Relaxed crystal structures

Ce2CuGa3 (P3m1), relaxed in r2SCAN:
{"group": "P3m1", "cell": {"a": 4.413, "c": 7.789}, "sites": [["Ce", "1a", 0, 0, 0], ["Ce", "1a", 0, 0, 0.4663], ["Cu", "1b", "1/3", "2/3", 0.2115], ["Ga", "1b", "1/3", "2/3", 0.7698], ["Ga", "1c", "2/3", "1/3", 0.2445], ["Ga", "1c", "2/3", "1/3", 0.6929]]}

Ho2AuIn3 (P3m1), relaxed in r2SCAN:
{"group": "P3m1", "cell": {"a": 4.732, "c": 7.482}, "sites": [["Ho", "1a", 0, 0, 0], ["Ho", "1a", 0, 0, 0.4624], ["Au", "1b", "1/3", "2/3", 0.1706], ["In", "1b", "1/3", "2/3", 0.7808], ["In", "1c", "2/3", "1/3", 0.2528], ["In", "1c", "2/3", "1/3", 0.6696]]}

La2CuIn3 (P3m1), relaxed in r2SCAN:
{"group": "P3m1", "cell": {"a": 4.826, "c": 7.977}, "sites": [["La", "1a", 0, 0, 0], ["La", "1a", 0, 0, 0.4597], ["Cu", "1b", "1/3", "2/3", 0.184], ["In", "1b", "1/3", "2/3", 0.7834], ["In", "1c", "2/3", "1/3", 0.2436], ["In", "1c", "2/3", "1/3", 0.6768]]}

Pr2CuGa3 (P3m1), relaxed in PBEsol:
{"group": "P3m1", "cell": {"a": 4.366, "c": 7.751}, "sites": [["Pr", "1a", 0, 0, 0], ["Pr", "1a", 0, 0, 0.4707], ["Cu", "1b", "1/3", "2/3", 0.2182], ["Ga", "1b", "1/3", "2/3", 0.7661], ["Ga", "1c", "2/3", "1/3", 0.2458], ["Ga", "1c", "2/3", "1/3", 0.7031]]}
